Relaxed surfaces of Ti3SiN2 (P63/mmc)

Miller indices refer to the conventional cell with roughly a = 3.0 Å, c = 17.8 Å. A slab's termination, or an adsorbate's site, needn't be the most stable one. Unless it was free, the lattice is the bulk crystal's, which may come from another functional.

A (10-10) slab (12 N, 6 Si and 18 Ti atoms), relaxed in r2SCAN:
36
Lattice="2.9698 0 0 0 17.7551 0 0 0 24.9876" pbc="T T F"
Si 0 4.439 7.488
Ti 1.485 2.473 8.38
Ti 1.485 6.405 8.38
N 0 1.28 9.052
N 0 7.598 9.052
Ti 1.485 0.182 10.031
Si 1.485 4.439 9.965
Ti 1.485 8.695 10.031
N 0 10.057 10.656
N 0 16.575 10.656
Ti 0 2.516 10.898
Ti 0 6.362 10.898
Ti 1.485 11.163 11.499
Ti 1.485 15.47 11.499
N 1.485 1.283 11.729
N 1.485 7.595 11.729
Si 0 13.316 12.156
Ti 0 0 12.494
Ti 0 8.878 12.494
Si 0 4.439 12.832
N 1.485 10.161 13.259
N 1.485 16.472 13.259
Ti 1.485 2.286 13.489
Ti 1.485 6.592 13.489
Ti 0 11.394 14.089
Ti 0 15.239 14.089
N 0 1.18 14.332
N 0 7.698 14.332
Ti 1.485 9.06 14.957
Si 1.485 13.316 15.022
Ti 1.485 17.573 14.957
N 0 10.158 15.936
N 0 16.475 15.936
Ti 1.485 11.351 16.607
Ti 1.485 15.282 16.607
Si 0 13.316 17.499

A (10-10) slab with H added as an adsorbate (1 H, 24 N, 12 Si and 36 Ti atoms), relaxed in r2SCAN with the first 56 atoms held:
73
Lattice="5.9395 0 0 0 17.7551 0 0 0 24.9876" pbc="T T F"
Si 0 4.439 6.238
Si 2.97 4.439 6.238
Ti 1.485 2.473 7.13
Ti 4.455 2.473 7.13
Ti 1.485 6.405 7.13
Ti 4.455 6.405 7.13
N 0 1.28 7.802
N 2.97 1.28 7.802
N 0 7.598 7.802
N 2.97 7.598 7.802
Si 1.485 4.439 8.715
Si 4.455 4.439 8.715
Ti 1.485 0.182 8.781
Ti 4.455 0.182 8.781
Ti 1.485 8.695 8.781
Ti 4.455 8.695 8.781
N 0 10.057 9.406
N 2.97 10.057 9.406
N 0 16.575 9.406
N 2.97 16.575 9.406
Ti 0 2.516 9.648
Ti 2.97 2.516 9.648
Ti 0 6.362 9.648
Ti 2.97 6.362 9.648
Ti 1.485 11.163 10.249
Ti 4.455 11.163 10.249
Ti 1.485 15.47 10.249
Ti 4.455 15.47 10.249
N 1.485 1.283 10.479
N 4.455 1.283 10.479
N 1.485 7.595 10.479
N 4.455 7.595 10.479
Si 0 13.316 10.906
Si 2.97 13.316 10.906
Ti 0 0 11.244
Ti 2.97 0 11.244
Ti 0 8.878 11.244
Ti 2.97 8.878 11.244
Si 0 4.439 11.582
Si 2.97 4.439 11.582
N 1.485 10.161 12.009
N 4.455 10.161 12.009
N 1.485 16.472 12.009
N 4.455 16.472 12.009
Ti 1.485 2.286 12.239
Ti 4.455 2.286 12.239
Ti 1.485 6.592 12.239
Ti 4.455 6.592 12.239
Ti 0 11.394 12.839
Ti 2.97 11.394 12.839
Ti 0 15.239 12.839
Ti 2.97 15.239 12.839
N 0 1.18 13.082
N 2.97 1.18 13.082
N 0 7.698 13.082
N 2.97 7.698 13.082
Ti 1.485 9.077 13.718
Ti 4.455 9.077 13.718
Si 1.524 13.316 13.739
Si 4.416 13.316 13.739
Ti 1.485 17.556 13.718
Ti 4.455 17.556 13.718
N 0 10.203 14.671
N 2.97 10.183 14.702
N 0 16.429 14.671
N 2.97 16.45 14.702
Ti 1.481 11.404 15.353
Ti 4.459 11.404 15.353
Ti 1.481 15.228 15.353
Ti 4.459 15.228 15.353
Si 2.97 13.316 16.238
Si 0 13.316 16.72
H 0 13.316 18.227

A (10-10) slab with H added as an adsorbate (1 H, 24 N, 12 Si and 36 Ti atoms), relaxed in r2SCAN with the first 56 atoms held:
73
Lattice="5.9395 0 0 0 17.7551 0 0 0 24.9876" pbc="T T F"
Si 0 4.439 6.238
Si 2.97 4.439 6.238
Ti 1.485 2.473 7.13
Ti 4.455 2.473 7.13
Ti 1.485 6.405 7.13
Ti 4.455 6.405 7.13
N 0 1.28 7.802
N 2.97 1.28 7.802
N 0 7.598 7.802
N 2.97 7.598 7.802
Si 1.485 4.439 8.715
Si 4.455 4.439 8.715
Ti 1.485 0.182 8.781
Ti 4.455 0.182 8.781
Ti 1.485 8.695 8.781
Ti 4.455 8.695 8.781
N 0 10.057 9.406
N 2.97 10.057 9.406
N 0 16.575 9.406
N 2.97 16.575 9.406
Ti 0 2.516 9.648
Ti 2.97 2.516 9.648
Ti 0 6.362 9.648
Ti 2.97 6.362 9.648
Ti 1.485 11.163 10.249
Ti 4.455 11.163 10.249
Ti 1.485 15.47 10.249
Ti 4.455 15.47 10.249
N 1.485 1.283 10.479
N 4.455 1.283 10.479
N 1.485 7.595 10.479
N 4.455 7.595 10.479
Si 0 13.316 10.906
Si 2.97 13.316 10.906
Ti 0 0 11.244
Ti 2.97 0 11.244
Ti 0 8.878 11.244
Ti 2.97 8.878 11.244
Si 0 4.439 11.582
Si 2.97 4.439 11.582
N 1.485 10.161 12.009
N 4.455 10.161 12.009
N 1.485 16.472 12.009
N 4.455 16.472 12.009
Ti 1.485 2.286 12.239
Ti 4.455 2.286 12.239
Ti 1.485 6.592 12.239
Ti 4.455 6.592 12.239
Ti 0 11.394 12.839
Ti 2.97 11.394 12.839
Ti 0 15.239 12.839
Ti 2.97 15.239 12.839
N 0 1.18 13.082
N 2.97 1.18 13.082
N 0 7.698 13.082
N 2.97 7.698 13.082
Ti 1.489 9.059 13.696
Ti 4.45 9.059 13.696
Ti 1.484 17.584 13.699
Ti 4.455 17.584 13.699
Si 1.514 13.286 13.833
Si 4.425 13.286 13.833
N 0 10.16 14.567
N 2.97 10.159 14.721
N 0 16.489 14.68
N 2.97 16.505 14.688
Ti 1.498 15.319 15.345
Ti 4.442 15.319 15.345
Ti 1.419 11.265 15.497
Ti 4.52 11.265 15.497
Si 0 13.375 16.127
Si 2.97 13.303 16.259
H 0 10.904 16.793

A (10-10) slab (24 N, 12 Si and 36 Ti atoms), relaxed in r2SCAN with the first 56 atoms held:
72
Lattice="5.9395 0 0 0 17.7551 0 0 0 24.9876" pbc="T T F"
Si 0 4.439 6.238
Si 2.97 4.439 6.238
Ti 1.485 2.473 7.13
Ti 4.455 2.473 7.13
Ti 1.485 6.405 7.13
Ti 4.455 6.405 7.13
N 0 1.28 7.802
N 2.97 1.28 7.802
N 0 7.598 7.802
N 2.97 7.598 7.802
Si 1.485 4.439 8.715
Si 4.455 4.439 8.715
Ti 1.485 0.182 8.781
Ti 4.455 0.182 8.781
Ti 1.485 8.695 8.781
Ti 4.455 8.695 8.781
N 0 10.057 9.406
N 2.97 10.057 9.406
N 0 16.575 9.406
N 2.97 16.575 9.406
Ti 0 2.516 9.648
Ti 2.97 2.516 9.648
Ti 0 6.362 9.648
Ti 2.97 6.362 9.648
Ti 1.485 11.163 10.249
Ti 4.455 11.163 10.249
Ti 1.485 15.47 10.249
Ti 4.455 15.47 10.249
N 1.485 1.283 10.479
N 4.455 1.283 10.479
N 1.485 7.595 10.479
N 4.455 7.595 10.479
Si 0 13.316 10.906
Si 2.97 13.316 10.906
Ti 0 0 11.244
Ti 2.97 0 11.244
Ti 0 8.878 11.244
Ti 2.97 8.878 11.244
Si 0 4.439 11.582
Si 2.97 4.439 11.582
N 1.485 10.161 12.009
N 4.455 10.161 12.009
N 1.485 16.472 12.009
N 4.455 16.472 12.009
Ti 1.485 2.286 12.239
Ti 4.455 2.286 12.239
Ti 1.485 6.592 12.239
Ti 4.455 6.592 12.239
Ti 0 11.394 12.839
Ti 2.97 11.394 12.839
Ti 0 15.239 12.839
Ti 2.97 15.239 12.839
N 0 1.18 13.082
N 2.97 1.18 13.082
N 0 7.698 13.082
N 2.97 7.698 13.082
Ti 1.485 9.06 13.706
Ti 4.455 9.06 13.706
Ti 1.485 17.573 13.706
Ti 4.455 17.573 13.706
Si 1.486 13.316 13.775
Si 4.454 13.316 13.775
N 0 10.157 14.685
N 2.97 10.158 14.685
N 0 16.475 14.685
N 2.97 16.475 14.685
Ti 1.485 11.349 15.357
Ti 4.455 11.349 15.357
Ti 1.485 15.284 15.357
Ti 4.455 15.284 15.357
Si 0 13.316 16.244
Si 2.97 13.316 16.244

A (10-10) slab with OH added as an adsorbate (1 H, 24 N, 1 O, 12 Si and 36 Ti atoms), relaxed in r2SCAN with the first 56 atoms held:
74
Lattice="5.9395 0 0 0 17.7551 0 0 0 24.9876" pbc="T T F"
Si 0 4.439 6.238
Si 2.97 4.439 6.238
Ti 1.485 2.473 7.13
Ti 4.455 2.473 7.13
Ti 1.485 6.405 7.13
Ti 4.455 6.405 7.13
N 0 1.28 7.802
N 2.97 1.28 7.802
N 0 7.598 7.802
N 2.97 7.598 7.802
Si 1.485 4.439 8.715
Si 4.455 4.439 8.715
Ti 1.485 0.182 8.781
Ti 4.455 0.182 8.781
Ti 1.485 8.695 8.781
Ti 4.455 8.695 8.781
N 0 10.057 9.406
N 2.97 10.057 9.406
N 0 16.575 9.406
N 2.97 16.575 9.406
Ti 0 2.516 9.648
Ti 2.97 2.516 9.648
Ti 0 6.362 9.648
Ti 2.97 6.362 9.648
Ti 1.485 11.163 10.249
Ti 4.455 11.163 10.249
Ti 1.485 15.47 10.249
Ti 4.455 15.47 10.249
N 1.485 1.283 10.479
N 4.455 1.283 10.479
N 1.485 7.595 10.479
N 4.455 7.595 10.479
Si 0 13.316 10.906
Si 2.97 13.316 10.906
Ti 0 0 11.244
Ti 2.97 0 11.244
Ti 0 8.878 11.244
Ti 2.97 8.878 11.244
Si 0 4.439 11.582
Si 2.97 4.439 11.582
N 1.485 10.161 12.009
N 4.455 10.161 12.009
N 1.485 16.472 12.009
N 4.455 16.472 12.009
Ti 1.485 2.286 12.239
Ti 4.455 2.286 12.239
Ti 1.485 6.592 12.239
Ti 4.455 6.592 12.239
Ti 0 11.394 12.839
Ti 2.97 11.394 12.839
Ti 0 15.239 12.839
Ti 2.97 15.239 12.839
N 0 1.18 13.082
N 2.97 1.18 13.082
N 0 7.698 13.082
N 2.97 7.698 13.082
Si 4.455 13.331 13.642
Ti 1.485 9.046 13.692
Ti 4.455 9.077 13.718
Ti 1.485 17.574 13.695
Ti 4.455 17.559 13.71
Si 1.484 13.352 13.921
N 2.983 16.45 14.647
N 5.926 16.449 14.645
N 2.996 10.165 14.682
N 5.914 10.165 14.682
Ti 4.455 11.472 15.322
Ti 4.455 15.167 15.299
Ti 1.485 11.241 15.361
Ti 1.484 15.619 15.712
Si 0.264 13.328 16.23
Si 2.707 13.328 16.228
O 1.477 16.516 17.311
H 1.446 16.193 18.212

A (10-10) slab with OH added as an adsorbate (1 H, 24 N, 1 O, 12 Si and 36 Ti atoms), relaxed in r2SCAN with the first 56 atoms held:
74
Lattice="5.9395 0 0 0 17.7551 0 0 0 24.9876" pbc="T T F"
Si 0 4.439 6.238
Si 2.97 4.439 6.238
Ti 1.485 2.473 7.13
Ti 4.455 2.473 7.13
Ti 1.485 6.405 7.13
Ti 4.455 6.405 7.13
N 0 1.28 7.802
N 2.97 1.28 7.802
N 0 7.598 7.802
N 2.97 7.598 7.802
Si 1.485 4.439 8.715
Si 4.455 4.439 8.715
Ti 1.485 0.182 8.781
Ti 4.455 0.182 8.781
Ti 1.485 8.695 8.781
Ti 4.455 8.695 8.781
N 0 10.057 9.406
N 2.97 10.057 9.406
N 0 16.575 9.406
N 2.97 16.575 9.406
Ti 0 2.516 9.648
Ti 2.97 2.516 9.648
Ti 0 6.362 9.648
Ti 2.97 6.362 9.648
Ti 1.485 11.163 10.249
Ti 4.455 11.163 10.249
Ti 1.485 15.47 10.249
Ti 4.455 15.47 10.249
N 1.485 1.283 10.479
N 4.455 1.283 10.479
N 1.485 7.595 10.479
N 4.455 7.595 10.479
Si 0 13.316 10.906
Si 2.97 13.316 10.906
Ti 0 0 11.244
Ti 2.97 0 11.244
Ti 0 8.878 11.244
Ti 2.97 8.878 11.244
Si 0 4.439 11.582
Si 2.97 4.439 11.582
N 1.485 10.161 12.009
N 4.455 10.161 12.009
N 1.485 16.472 12.009
N 4.455 16.472 12.009
Ti 1.485 2.286 12.239
Ti 4.455 2.286 12.239
Ti 1.485 6.592 12.239
Ti 4.455 6.592 12.239
Ti 0 11.394 12.839
Ti 2.97 11.394 12.839
Ti 0 15.239 12.839
Ti 2.97 15.239 12.839
N 0 1.18 13.082
N 2.97 1.18 13.082
N 0 7.698 13.082
N 2.97 7.698 13.082
Ti 1.484 9.048 13.697
Ti 4.455 9.048 13.697
Ti 1.494 17.572 13.689
Ti 4.446 17.572 13.689
Si 1.528 13.357 13.855
Si 4.412 13.357 13.855
N 0 16.471 14.526
N 0 10.136 14.681
N 2.97 10.121 14.688
N 2.97 16.48 14.743
Ti 1.498 11.302 15.342
Ti 4.442 11.302 15.342
Ti 1.413 15.402 15.55
Ti 4.526 15.402 15.55
Si 0 13.239 16.124
Si 2.97 13.326 16.253
O 0 16.019 17.012
H 0 16.978 17.111

A (10-10) slab (24 N, 12 Si and 36 Ti atoms), relaxed in r2SCAN with the first 56 atoms held:
72
Lattice="5.9395 0 0 0 17.7551 0 0 0 24.9876" pbc="T T F"
Si 0 4.439 6.238
Si 2.97 4.439 6.238
Ti 1.485 2.473 7.13
Ti 4.455 2.473 7.13
Ti 1.485 6.405 7.13
Ti 4.455 6.405 7.13
N 0 1.28 7.802
N 2.97 1.28 7.802
N 0 7.598 7.802
N 2.97 7.598 7.802
Si 1.485 4.439 8.715
Si 4.455 4.439 8.715
Ti 1.485 0.182 8.781
Ti 4.455 0.182 8.781
Ti 1.485 8.695 8.781
Ti 4.455 8.695 8.781
N 0 10.057 9.406
N 2.97 10.057 9.406
N 0 16.575 9.406
N 2.97 16.575 9.406
Ti 0 2.516 9.648
Ti 2.97 2.516 9.648
Ti 0 6.362 9.648
Ti 2.97 6.362 9.648
Ti 1.485 11.163 10.249
Ti 4.455 11.163 10.249
Ti 1.485 15.47 10.249
Ti 4.455 15.47 10.249
N 1.485 1.283 10.479
N 4.455 1.283 10.479
N 1.485 7.595 10.479
N 4.455 7.595 10.479
Si 0 13.316 10.906
Si 2.97 13.316 10.906
Ti 0 0 11.244
Ti 2.97 0 11.244
Ti 0 8.878 11.244
Ti 2.97 8.878 11.244
Si 0 4.439 11.582
Si 2.97 4.439 11.582
N 1.485 10.161 12.009
N 4.455 10.161 12.009
N 1.485 16.472 12.009
N 4.455 16.472 12.009
Ti 1.485 2.286 12.239
Ti 4.455 2.286 12.239
Ti 1.485 6.592 12.239
Ti 4.455 6.592 12.239
Ti 0 11.394 12.839
Ti 2.97 11.394 12.839
Ti 0 15.239 12.839
Ti 2.97 15.239 12.839
N 0 1.18 13.082
N 2.97 1.18 13.082
N 0 7.698 13.082
N 2.97 7.698 13.082
Ti 1.485 9.044 13.694
Ti 4.455 9.073 13.716
Si 4.455 13.316 13.696
Ti 1.485 17.589 13.693
Ti 4.455 17.56 13.716
Si 1.484 13.316 13.853
N 2.988 10.157 14.684
N 5.921 10.157 14.684
N 2.988 16.476 14.684
N 5.921 16.475 14.684
Ti 4.455 11.437 15.338
Ti 4.454 15.194 15.338
Ti 1.485 11.25 15.368
Ti 1.485 15.382 15.367
Si 2.758 13.316 16.25
Si 0.212 13.316 16.25

A (10-10) slab with H added as an adsorbate (1 H, 24 N, 12 Si and 36 Ti atoms), relaxed in r2SCAN with the first 56 atoms held:
73
Lattice="5.9395 0 0 0 17.7551 0 0 0 24.9876" pbc="T T F"
Si 0 4.439 6.238
Si 2.97 4.439 6.238
Ti 1.485 2.473 7.13
Ti 4.455 2.473 7.13
Ti 1.485 6.405 7.13
Ti 4.455 6.405 7.13
N 0 1.28 7.802
N 2.97 1.28 7.802
N 0 7.598 7.802
N 2.97 7.598 7.802
Si 1.485 4.439 8.715
Si 4.455 4.439 8.715
Ti 1.485 0.182 8.781
Ti 4.455 0.182 8.781
Ti 1.485 8.695 8.781
Ti 4.455 8.695 8.781
N 0 10.057 9.406
N 2.97 10.057 9.406
N 0 16.575 9.406
N 2.97 16.575 9.406
Ti 0 2.516 9.648
Ti 2.97 2.516 9.648
Ti 0 6.362 9.648
Ti 2.97 6.362 9.648
Ti 1.485 11.163 10.249
Ti 4.455 11.163 10.249
Ti 1.485 15.47 10.249
Ti 4.455 15.47 10.249
N 1.485 1.283 10.479
N 4.455 1.283 10.479
N 1.485 7.595 10.479
N 4.455 7.595 10.479
Si 0 13.316 10.906
Si 2.97 13.316 10.906
Ti 0 0 11.244
Ti 2.97 0 11.244
Ti 0 8.878 11.244
Ti 2.97 8.878 11.244
Si 0 4.439 11.582
Si 2.97 4.439 11.582
N 1.485 10.161 12.009
N 4.455 10.161 12.009
N 1.485 16.472 12.009
N 4.455 16.472 12.009
Ti 1.485 2.286 12.239
Ti 4.455 2.286 12.239
Ti 1.485 6.592 12.239
Ti 4.455 6.592 12.239
Ti 0 11.394 12.839
Ti 2.97 11.394 12.839
Ti 0 15.239 12.839
Ti 2.97 15.239 12.839
N 0 1.18 13.082
N 2.97 1.18 13.082
N 0 7.698 13.082
N 2.97 7.698 13.082
Ti 1.479 9.086 13.725
Ti 4.45 9.062 13.707
Si 1.472 13.317 13.675
Ti 1.479 17.547 13.725
Ti 4.45 17.57 13.707
Si 4.525 13.316 13.82
N 2.943 10.199 14.672
N 5.937 10.18 14.701
N 2.943 16.434 14.671
N 5.937 16.454 14.702
Ti 1.469 11.47 15.34
Ti 1.469 15.165 15.34
Ti 4.429 11.327 15.362
Ti 4.43 15.305 15.361
Si 5.728 13.316 16.24
Si 3.101 13.315 16.723
H 3.013 13.314 18.231

A (10-10) slab with H added as an adsorbate (1 H, 24 N, 12 Si and 36 Ti atoms), relaxed in r2SCAN with the first 56 atoms held:
73
Lattice="5.9395 0 0 0 17.7551 0 0 0 24.9876" pbc="T T F"
Si 0 4.439 6.238
Si 2.97 4.439 6.238
Ti 1.485 2.473 7.13
Ti 4.455 2.473 7.13
Ti 1.485 6.405 7.13
Ti 4.455 6.405 7.13
N 0 1.28 7.802
N 2.97 1.28 7.802
N 0 7.598 7.802
N 2.97 7.598 7.802
Si 1.485 4.439 8.715
Si 4.455 4.439 8.715
Ti 1.485 0.182 8.781
Ti 4.455 0.182 8.781
Ti 1.485 8.695 8.781
Ti 4.455 8.695 8.781
N 0 10.057 9.406
N 2.97 10.057 9.406
N 0 16.575 9.406
N 2.97 16.575 9.406
Ti 0 2.516 9.648
Ti 2.97 2.516 9.648
Ti 0 6.362 9.648
Ti 2.97 6.362 9.648
Ti 1.485 11.163 10.249
Ti 4.455 11.163 10.249
Ti 1.485 15.47 10.249
Ti 4.455 15.47 10.249
N 1.485 1.283 10.479
N 4.455 1.283 10.479
N 1.485 7.595 10.479
N 4.455 7.595 10.479
Si 0 13.316 10.906
Si 2.97 13.316 10.906
Ti 0 0 11.244
Ti 2.97 0 11.244
Ti 0 8.878 11.244
Ti 2.97 8.878 11.244
Si 0 4.439 11.582
Si 2.97 4.439 11.582
N 1.485 10.161 12.009
N 4.455 10.161 12.009
N 1.485 16.472 12.009
N 4.455 16.472 12.009
Ti 1.485 2.286 12.239
Ti 4.455 2.286 12.239
Ti 1.485 6.592 12.239
Ti 4.455 6.592 12.239
Ti 0 11.394 12.839
Ti 2.97 11.394 12.839
Ti 0 15.239 12.839
Ti 2.97 15.239 12.839
N 0 1.18 13.082
N 2.97 1.18 13.082
N 0 7.698 13.082
N 2.97 7.698 13.082
Ti 4.454 9.035 13.686
Ti 1.483 9.068 13.71
Si 1.502 13.349 13.736
Ti 1.496 17.559 13.707
Ti 4.455 17.583 13.685
Si 4.414 13.34 13.9
N 0.02 16.466 14.567
N 2.939 10.137 14.684
N 0.02 10.151 14.679
N 2.959 16.463 14.719
Ti 1.492 11.43 15.329
Ti 4.438 11.211 15.359
Ti 1.432 15.254 15.457
Ti 4.535 15.461 15.518
Si 5.688 13.251 16.166
Si 3.229 13.323 16.287
H 0.076 15.686 16.792

A (10-10) slab (24 N, 12 Si and 36 Ti atoms), relaxed in HSE06+D4 with the first 56 atoms held:
72
Lattice="5.9395 0 0 0 17.7551 0 0 0 24.9876" pbc="T T F"
Si 0 4.439 6.238
Si 2.97 4.439 6.238
Ti 1.485 2.473 7.13
Ti 4.455 2.473 7.13
Ti 1.485 6.405 7.13
Ti 4.455 6.405 7.13
N 0 1.28 7.802
N 2.97 1.28 7.802
N 0 7.598 7.802
N 2.97 7.598 7.802
Si 1.485 4.439 8.715
Si 4.455 4.439 8.715
Ti 1.485 0.182 8.781
Ti 4.455 0.182 8.781
Ti 1.485 8.695 8.781
Ti 4.455 8.695 8.781
N 0 10.057 9.406
N 2.97 10.057 9.406
N 0 16.575 9.406
N 2.97 16.575 9.406
Ti 0 2.516 9.648
Ti 2.97 2.516 9.648
Ti 0 6.362 9.648
Ti 2.97 6.362 9.648
Ti 1.485 11.163 10.249
Ti 4.455 11.163 10.249
Ti 1.485 15.47 10.249
Ti 4.455 15.47 10.249
N 1.485 1.283 10.479
N 4.455 1.283 10.479
N 1.485 7.595 10.479
N 4.455 7.595 10.479
Si 0 13.316 10.906
Si 2.97 13.316 10.906
Ti 0 0 11.244
Ti 2.97 0 11.244
Ti 0 8.878 11.244
Ti 2.97 8.878 11.244
Si 0 4.439 11.582
Si 2.97 4.439 11.582
N 1.485 10.161 12.009
N 4.455 10.161 12.009
N 1.485 16.472 12.009
N 4.455 16.472 12.009
Ti 1.485 2.286 12.239
Ti 4.455 2.286 12.239
Ti 1.485 6.592 12.239
Ti 4.455 6.592 12.239
Ti 0 11.394 12.839
Ti 2.97 11.394 12.839
Ti 0 15.239 12.839
Ti 2.97 15.239 12.839
N 0 1.18 13.082
N 2.97 1.18 13.082
N 0 7.698 13.082
N 2.97 7.698 13.082
Si 4.455 13.316 13.637
Ti 1.485 9.041 13.663
Ti 4.455 9.071 13.689
Ti 1.485 17.592 13.663
Ti 4.455 17.562 13.689
Si 1.485 13.316 13.775
N 2.985 10.155 14.649
N 5.924 10.155 14.649
N 2.985 16.478 14.649
N 5.924 16.478 14.649
Ti 1.485 11.257 15.308
Ti 4.455 11.441 15.267
Ti 4.455 15.191 15.267
Ti 1.485 15.376 15.308
Si 0.206 13.316 16.148
Si 2.763 13.316 16.148

A (10-10) slab with H added as an adsorbate (1 H, 24 N, 12 Si and 36 Ti atoms), relaxed in HSE06+D4 with the first 56 atoms held:
73
Lattice="5.9395 0 0 0 17.7551 0 0 0 24.9876" pbc="T T F"
Si 0 4.439 6.238
Si 2.97 4.439 6.238
Ti 1.485 2.473 7.13
Ti 4.455 2.473 7.13
Ti 1.485 6.405 7.13
Ti 4.455 6.405 7.13
N 0 1.28 7.802
N 2.97 1.28 7.802
N 0 7.598 7.802
N 2.97 7.598 7.802
Si 1.485 4.439 8.715
Si 4.455 4.439 8.715
Ti 1.485 0.182 8.781
Ti 4.455 0.182 8.781
Ti 1.485 8.695 8.781
Ti 4.455 8.695 8.781
N 0 10.057 9.406
N 2.97 10.057 9.406
N 0 16.575 9.406
N 2.97 16.575 9.406
Ti 0 2.516 9.648
Ti 2.97 2.516 9.648
Ti 0 6.362 9.648
Ti 2.97 6.362 9.648
Ti 1.485 11.163 10.249
Ti 4.455 11.163 10.249
Ti 1.485 15.47 10.249
Ti 4.455 15.47 10.249
N 1.485 1.283 10.479
N 4.455 1.283 10.479
N 1.485 7.595 10.479
N 4.455 7.595 10.479
Si 0 13.316 10.906
Si 2.97 13.316 10.906
Ti 0 0 11.244
Ti 2.97 0 11.244
Ti 0 8.878 11.244
Ti 2.97 8.878 11.244
Si 0 4.439 11.582
Si 2.97 4.439 11.582
N 1.485 10.161 12.009
N 4.455 10.161 12.009
N 1.485 16.472 12.009
N 4.455 16.472 12.009
Ti 1.485 2.286 12.239
Ti 4.455 2.286 12.239
Ti 1.485 6.592 12.239
Ti 4.455 6.592 12.239
Ti 0 11.394 12.839
Ti 2.97 11.394 12.839
Ti 0 15.239 12.839
Ti 2.97 15.239 12.839
N 0 1.18 13.082
N 2.97 1.18 13.082
N 0 7.698 13.082
N 2.97 7.698 13.082
Si 1.482 13.316 13.619
Ti 1.479 9.082 13.693
Ti 4.45 9.058 13.673
Ti 1.48 17.55 13.693
Ti 4.45 17.574 13.673
Si 4.496 13.316 13.758
N 2.944 10.194 14.633
N 2.944 16.439 14.633
N 5.935 10.18 14.657
N 5.935 16.453 14.657
Ti 4.429 11.326 15.297
Ti 1.471 11.465 15.265
Ti 1.471 15.167 15.265
Ti 4.429 15.307 15.297
Si 5.72 13.316 16.135
Si 3.097 13.316 16.623
H 3.013 13.316 18.128

A (10-10) slab with OH added as an adsorbate (1 H, 24 N, 1 O, 12 Si and 36 Ti atoms), relaxed in HSE06+D4 with the first 56 atoms held:
74
Lattice="5.9395 0 0 0 17.7551 0 0 0 24.9876" pbc="T T F"
Si 0 4.439 6.238
Si 2.97 4.439 6.238
Ti 1.485 2.473 7.13
Ti 4.455 2.473 7.13
Ti 1.485 6.405 7.13
Ti 4.455 6.405 7.13
N 0 1.28 7.802
N 2.97 1.28 7.802
N 0 7.598 7.802
N 2.97 7.598 7.802
Si 1.485 4.439 8.715
Si 4.455 4.439 8.715
Ti 1.485 0.182 8.781
Ti 4.455 0.182 8.781
Ti 1.485 8.695 8.781
Ti 4.455 8.695 8.781
N 0 10.057 9.406
N 2.97 10.057 9.406
N 0 16.575 9.406
N 2.97 16.575 9.406
Ti 0 2.516 9.648
Ti 2.97 2.516 9.648
Ti 0 6.362 9.648
Ti 2.97 6.362 9.648
Ti 1.485 11.163 10.249
Ti 4.455 11.163 10.249
Ti 1.485 15.47 10.249
Ti 4.455 15.47 10.249
N 1.485 1.283 10.479
N 4.455 1.283 10.479
N 1.485 7.595 10.479
N 4.455 7.595 10.479
Si 0 13.316 10.906
Si 2.97 13.316 10.906
Ti 0 0 11.244
Ti 2.97 0 11.244
Ti 0 8.878 11.244
Ti 2.97 8.878 11.244
Si 0 4.439 11.582
Si 2.97 4.439 11.582
N 1.485 10.161 12.009
N 4.455 10.161 12.009
N 1.485 16.472 12.009
N 4.455 16.472 12.009
Ti 1.485 2.286 12.239
Ti 4.455 2.286 12.239
Ti 1.485 6.592 12.239
Ti 4.455 6.592 12.239
Ti 0 11.394 12.839
Ti 2.97 11.394 12.839
Ti 0 15.239 12.839
Ti 2.97 15.239 12.839
N 0 1.18 13.082
N 2.97 1.18 13.082
N 0 7.698 13.082
N 2.97 7.698 13.082
Si 4.455 13.332 13.596
Ti 1.485 9.045 13.662
Ti 4.455 9.08 13.692
Ti 1.485 17.572 13.666
Ti 4.455 17.56 13.683
Si 1.485 13.346 13.838
N 2.993 10.163 14.647
N 5.916 10.163 14.647
N 2.978 16.448 14.607
N 5.931 16.448 14.607
Ti 4.455 15.161 15.231
Ti 1.485 11.254 15.294
Ti 4.455 11.473 15.258
Ti 1.485 15.613 15.655
Si 0.26 13.331 16.138
Si 2.71 13.331 16.137
O 1.485 16.49 17.25
H 1.478 16.163 18.147
